Relaxed point defects in Ba3Sr3Be2O8 (R32)

Each is one defect in a periodic cell, named by the atoms that it adds and removes. Nearby atoms may have rearranged, and its site needn't be the most stable one. Unless it was free, the lattice is the bulk crystal's, which may come from another functional.

F in place of one O atom (Ba12Be8FO31Sr12, charge +1), relaxed in r2SCAN:
64
Lattice="7.4771 -4.3169 5.3189 7.4771 4.3169 -5.3189 0 8.6338 5.3189" pbc="T T T"
Be 3.787 2.174 -2.656
Be 11.176 2.193 -2.658
Be 7.464 8.58 -2.656
O 9.611 2.219 -2.621
O 4.59 3.519 -2.618
O 8.226 7.213 -2.621
F 7.474 4.317 -1.594
O 6.72 1.386 -0.096
O 10.391 5.125 -0.099
O 5.316 6.435 -0.1
O 1.569 0.015 -0.005
O 9.053 0.012 0.016
O 14.154 1.349 -0.004
Ba 9.063 2.635 0.038
Ba 5.228 3.781 0.041
O 2.962 5.102 0.018
Ba 8.14 6.532 0.042
O 10.417 7.832 0.016
O 6.71 11.583 0.002
O 3.75 2.183 1.532
O 11.187 2.155 1.536
O 7.491 8.609 1.534
O 4.494 -0.782 2.627
Sr 2.318 0.509 2.643
Sr 13.356 1.751 2.64
O 8.245 2.962 2.648
O 5.919 4.328 2.649
O 13.381 4.283 2.629
O 8.268 5.657 2.649
O 4.552 9.449 2.629
Sr 6.758 10.689 2.639
O 9.71 -2.138 2.665
Sr 9.705 0.422 2.672
Sr 5.98 1.713 2.678
Sr 2.989 4.335 2.672
Be 7.476 4.317 2.654
Sr 10.482 4.322 2.675
O 0.766 5.608 2.668
Sr 5.972 6.911 2.678
Sr 9.734 8.195 2.673
O 11.949 9.477 2.664
O 7.468 -0.008 3.771
O 3.735 6.487 3.772
O 11.227 6.471 3.771
Ba 8.98 -1.656 5.325
Ba 5.25 -0.496 5.293
Ba 8.155 2.15 5.331
Be 11.222 2.142 5.29
Be 3.72 2.158 5.291
O 5.286 2.151 5.298
O 10.447 3.503 5.291
Ba 5.264 4.813 5.33
Ba 12.755 4.798 5.299
Ba 1.555 5.996 5.325
Ba 9.01 5.989 5.329
O 6.696 7.296 5.293
Ba 4.421 8.645 5.296
Be 7.487 8.648 5.29
Ba 11.896 8.608 5.324
O 7.477 4.316 6.877
Sr 5.983 2.577 7.969
Sr 9.73 3.895 7.97
Sr 6.715 6.477 7.973
Be 7.477 4.317 10.632

F in place of one O atom (Ba12Be8FO31Sr12, charge -1), loosely relaxed in r2SCAN:
64
Lattice="7.4771 -4.3169 5.3189 7.4771 4.3169 -5.3189 0 8.6338 5.3189" pbc="T T T"
O 9.599 2.223 -2.687
O 4.609 3.536 -2.688
Be 3.78 2.201 -2.624
Be 11.168 2.188 -2.624
O 8.244 7.209 -2.619
Be 7.476 8.574 -2.639
F 7.479 4.316 -1.761
O 6.724 1.37 -0.179
O 10.406 5.122 -0.067
O 5.301 6.436 -0.117
O 1.572 0.027 -0.02
Ba 4.416 0.045 -0.003
Ba 11.869 0.019 0.004
Ba 1.558 2.702 0.016
Ba 9.06 2.738 0.031
Ba 5.3 3.717 0.032
Ba 12.735 3.772 0.001
Be 3.743 6.448 0.029
Ba 8.082 6.467 0.045
Be 11.2 6.468 0.022
Ba 5.276 9.102 0.01
O 9.045 0.012 0.092
O 10.425 7.822 0.122
O 2.961 5.109 0.165
O 3.774 2.168 1.637
O 11.195 2.178 1.619
O 7.467 8.603 1.562
O 9.696 -2.116 2.644
O 4.508 -0.793 2.626
Be 7.476 4.305 2.577
O 4.533 9.459 2.631
Sr 6.77 10.704 2.639
Sr 6.725 -2.149 2.679
Sr 2.311 0.52 2.659
Sr 9.678 0.459 2.652
Sr 5.97 1.749 2.746
Sr 13.342 1.732 2.679
Sr 3.035 4.326 2.678
Sr 10.45 4.296 2.713
O 13.389 4.283 2.677
O 0.774 5.609 2.702
O 8.256 5.685 2.731
Sr 6.001 6.891 2.723
Sr 13.469 6.893 2.69
Sr 2.26 8.224 2.666
Sr 9.719 8.172 2.66
O 11.936 9.463 2.666
O 8.291 2.951 2.776
O 5.897 4.304 2.781
O 7.469 -0.003 3.771
O 3.737 6.495 3.806
O 11.223 6.467 3.801
O 6.685 -2.958 5.236
Ba 1.541 5.985 5.32
Ba 8.992 5.982 5.339
O 6.692 7.299 5.3
O 14.186 7.276 5.265
Be 7.49 8.652 5.291
O 5.291 2.134 5.35
Ba 8.153 2.147 5.365
O 10.451 3.504 5.376
Ba 5.269 4.8 5.367
O 7.475 4.314 6.911
Be 7.481 4.329 10.596

F in place of one O atom (Ba12Be8FO31Sr12, atomic moments summing to 0.4 μB), loosely relaxed in r2SCAN:
64
Lattice="7.4771 -4.3169 5.3189 7.4771 4.3169 -5.3189 0 8.6338 5.3189" pbc="T T T"
Be 3.768 2.182 -2.665
O 9.612 2.194 -2.671
Be 11.174 2.168 -2.666
O 4.573 3.522 -2.67
O 8.239 7.221 -2.662
Be 7.479 8.586 -2.666
F 7.476 4.312 -1.82
O 6.717 1.365 -0.166
O 10.404 5.125 -0.152
O 5.302 6.439 -0.158
Ba 9.043 2.701 0.01
Ba 5.292 3.76 0.009
Ba 12.714 3.81 -0.034
Ba 8.091 6.474 0.013
Ba 5.282 9.094 -0.027
O 9.042 0.002 0.084
O 2.958 5.106 0.095
O 10.421 7.822 0.083
O 3.769 2.161 1.545
O 11.194 2.176 1.543
O 7.468 8.591 1.538
O 4.498 -0.81 2.612
Sr 2.315 0.501 2.619
Sr 9.681 0.454 2.637
Sr 13.353 1.742 2.624
Sr 3.032 4.327 2.641
Be 7.477 4.306 2.562
O 13.395 4.29 2.617
Sr 9.716 8.156 2.639
O 4.528 9.453 2.613
Sr 6.757 10.685 2.617
O 9.69 -2.136 2.668
Sr 5.977 1.743 2.697
O 8.27 2.937 2.717
O 5.896 4.309 2.721
Sr 10.445 4.296 2.693
O 0.78 5.614 2.674
O 8.265 5.677 2.713
Sr 6.002 6.887 2.693
Sr 13.461 6.898 2.663
O 11.95 9.454 2.668
O 7.463 -0.012 3.778
O 3.738 6.484 3.776
O 11.223 6.461 3.776
O 6.682 -2.969 5.273
Ba 9.008 -1.651 5.31
O 5.288 2.139 5.308
Be 11.218 2.133 5.298
Be 3.719 2.155 5.294
Ba 8.156 2.161 5.33
O 10.448 3.501 5.311
Ba 5.273 4.794 5.33
Ba 1.543 5.968 5.307
Ba 8.996 5.973 5.328
O 6.69 7.288 5.298
O 14.179 7.263 5.281
O 1.568 8.639 5.282
Be 7.487 8.641 5.288
Ba 11.875 8.622 5.305
Ba 4.427 8.657 5.288
O 7.475 4.309 6.89
Sr 9.722 3.887 7.975
Sr 6.724 6.466 7.98
Be 7.476 4.312 10.6

F in place of one O atom (Ba12Be8FO31Sr12, charge +1), relaxed in HSE06:
64
Lattice="7.4771 -4.3169 5.3189 7.4771 4.3169 -5.3189 0 8.6338 5.3189" pbc="T T T"
Be 3.788 2.173 -2.657
Be 11.177 2.194 -2.657
Be 7.464 8.581 -2.657
O 9.615 2.218 -2.622
O 4.589 3.515 -2.621
O 8.225 7.217 -2.623
F 7.476 4.317 -1.585
O 6.719 1.384 -0.091
O 10.394 5.126 -0.093
O 5.316 6.437 -0.091
O 1.567 0.017 0.001
O 9.052 0.009 0.012
O 14.154 1.347 0.001
Ba 9.063 2.615 0.041
Ba 5.213 3.79 0.041
O 2.959 5.104 0.015
Ba 8.154 6.541 0.042
O 10.418 7.834 0.013
O 6.708 11.583 0.006
O 3.751 2.178 1.525
O 11.192 2.159 1.524
O 7.485 8.611 1.526
O 4.494 -0.783 2.631
Sr 2.329 0.507 2.643
Sr 13.349 1.763 2.644
O 8.244 2.965 2.646
O 5.921 4.327 2.646
O 13.383 4.284 2.631
O 8.264 5.657 2.647
O 4.551 9.449 2.63
Sr 6.753 10.681 2.644
O 9.714 -2.138 2.66
Sr 9.709 0.416 2.669
Sr 5.991 1.727 2.677
Sr 2.983 4.334 2.672
Be 7.476 4.316 2.651
Sr 10.466 4.323 2.676
O 0.767 5.605 2.662
Sr 5.978 6.895 2.678
Sr 9.739 8.202 2.671
O 11.948 9.481 2.659
O 7.468 -0.008 3.779
O 3.736 6.486 3.777
O 11.225 6.471 3.78
Ba 8.972 -1.669 5.322
Ba 5.255 -0.483 5.292
Be 11.222 2.14 5.292
Be 3.719 2.16 5.292
O 5.283 2.151 5.301
Ba 8.163 2.159 5.324
O 10.448 3.5 5.299
Ba 5.265 4.798 5.325
Ba 12.744 4.791 5.289
Ba 1.549 6.013 5.322
Ba 9 5.992 5.326
O 6.698 7.298 5.297
Ba 4.429 8.64 5.292
Be 7.488 8.648 5.291
Ba 11.909 8.605 5.321
O 7.478 4.316 6.863
Sr 5.994 2.574 7.975
Sr 9.726 3.905 7.979
Sr 6.71 6.469 7.978
Be 7.477 4.316 10.634

F in place of one O atom (Ba12Be8FO31Sr12, atomic moments summing to 0.4 μB), relaxed in HSE06:
64
Lattice="7.4771 -4.3169 5.3189 7.4771 4.3169 -5.3189 0 8.6338 5.3189" pbc="T T T"
Be 3.762 2.182 -2.665
O 9.616 2.185 -2.669
O 4.565 3.52 -2.668
O 8.246 7.23 -2.66
Be 7.487 8.592 -2.665
F 7.475 4.313 -1.827
O 6.719 1.36 -0.165
O 10.406 5.129 -0.154
O 5.297 6.438 -0.162
Ba 9.041 2.677 0.011
Ba 5.275 3.77 0.011
Ba 8.112 6.483 0.015
O 9.045 -0.003 0.07
O 2.953 5.107 0.075
O 10.424 7.826 0.07
O 3.77 2.158 1.536
O 11.194 2.178 1.533
O 7.461 8.592 1.527
Be 7.475 4.307 2.544
O 4.497 -0.818 2.619
Sr 9.682 0.439 2.638
Sr 2.334 0.489 2.619
Sr 13.353 1.768 2.622
Sr 3.019 4.335 2.64
O 13.405 4.295 2.621
Sr 9.725 8.161 2.638
O 4.523 9.456 2.617
Sr 6.739 10.674 2.618
O 9.687 -2.138 2.671
Sr 5.992 1.754 2.689
O 8.273 2.94 2.714
O 5.893 4.305 2.718
Sr 10.432 4.304 2.688
O 0.784 5.621 2.672
O 8.261 5.679 2.713
Sr 6.005 6.871 2.69
Sr 13.464 6.886 2.665
Sr 2.251 8.21 2.666
O 11.953 9.45 2.669
Be 11.176 10.794 2.654
O 7.461 -0.008 3.791
O 3.742 6.479 3.789
O 11.221 6.461 3.79
O 6.68 -2.971 5.288
Ba 8.996 -1.656 5.308
Ba 5.243 -0.487 5.287
O 5.287 2.144 5.315
Be 11.214 2.133 5.292
Be 3.719 2.158 5.293
Ba 8.16 2.155 5.331
O 10.443 3.498 5.316
Ba 5.266 4.792 5.331
Ba 12.74 4.773 5.285
Ba 1.545 5.981 5.306
Ba 8.997 5.983 5.329
O 6.694 7.286 5.308
O 14.18 7.262 5.293
O 1.566 8.642 5.294
Ba 4.437 8.642 5.285
Be 7.49 8.638 5.287
Ba 11.885 8.613 5.308
O 7.475 4.309 6.878
Sr 6.714 6.469 7.984
Be 7.475 4.311 10.613

F in place of one O atom (Ba12Be8FO31Sr12, charge -1), loosely relaxed in HSE06:
64
Lattice="7.4771 -4.3169 5.3189 7.4771 4.3169 -5.3189 0 8.6338 5.3189" pbc="T T T"
O 9.602 2.214 -2.69
O 4.601 3.537 -2.688
Be 3.775 2.206 -2.624
Be 11.168 2.181 -2.623
O 8.248 7.216 -2.626
Be 7.483 8.577 -2.638
F 7.481 4.314 -1.793
O 6.724 1.365 -0.191
O 10.406 5.12 -0.083
O 5.298 6.436 -0.128
O 1.572 0.031 -0.023
Ba 4.428 0.029 -0.002
Ba 11.874 0.006 0.005
Ba 1.55 2.688 0.015
Ba 9.065 2.713 0.035
Ba 5.288 3.722 0.033
Ba 12.733 3.793 0.007
Be 3.742 6.449 0.025
Ba 8.096 6.483 0.047
Be 11.201 6.464 0.018
Ba 5.265 9.101 0.004
O 9.043 0.01 0.093
O 10.428 7.817 0.117
O 2.957 5.113 0.164
O 3.777 2.167 1.633
O 11.196 2.184 1.617
O 7.459 8.597 1.551
O 9.693 -2.114 2.65
O 4.506 -0.8 2.634
Sr 9.676 0.452 2.647
Be 7.474 4.305 2.55
O 4.527 9.466 2.636
Sr 6.752 10.684 2.631
Sr 6.714 -2.153 2.684
Sr 2.332 0.509 2.65
Sr 13.336 1.755 2.677
Sr 3.029 4.337 2.68
Sr 10.431 4.303 2.716
O 13.399 4.285 2.676
O 0.776 5.611 2.699
O 8.252 5.689 2.729
Sr 6.01 6.869 2.724
Sr 13.471 6.88 2.7
Sr 2.266 8.239 2.678
Sr 9.729 8.177 2.657
O 11.94 9.463 2.667
Sr 5.983 1.769 2.751
O 8.294 2.953 2.778
O 5.895 4.3 2.781
O 7.468 -0.004 3.799
O 3.74 6.498 3.821
O 11.221 6.469 3.819
O 6.682 -2.956 5.25
Ba 1.539 5.992 5.319
Ba 8.994 5.996 5.34
O 6.692 7.298 5.316
O 14.189 7.28 5.267
Be 7.491 8.651 5.291
O 5.291 2.131 5.36
Ba 8.162 2.155 5.361
O 10.453 3.504 5.381
Ba 5.262 4.791 5.364
O 7.476 4.312 6.911
Be 7.481 4.333 10.601
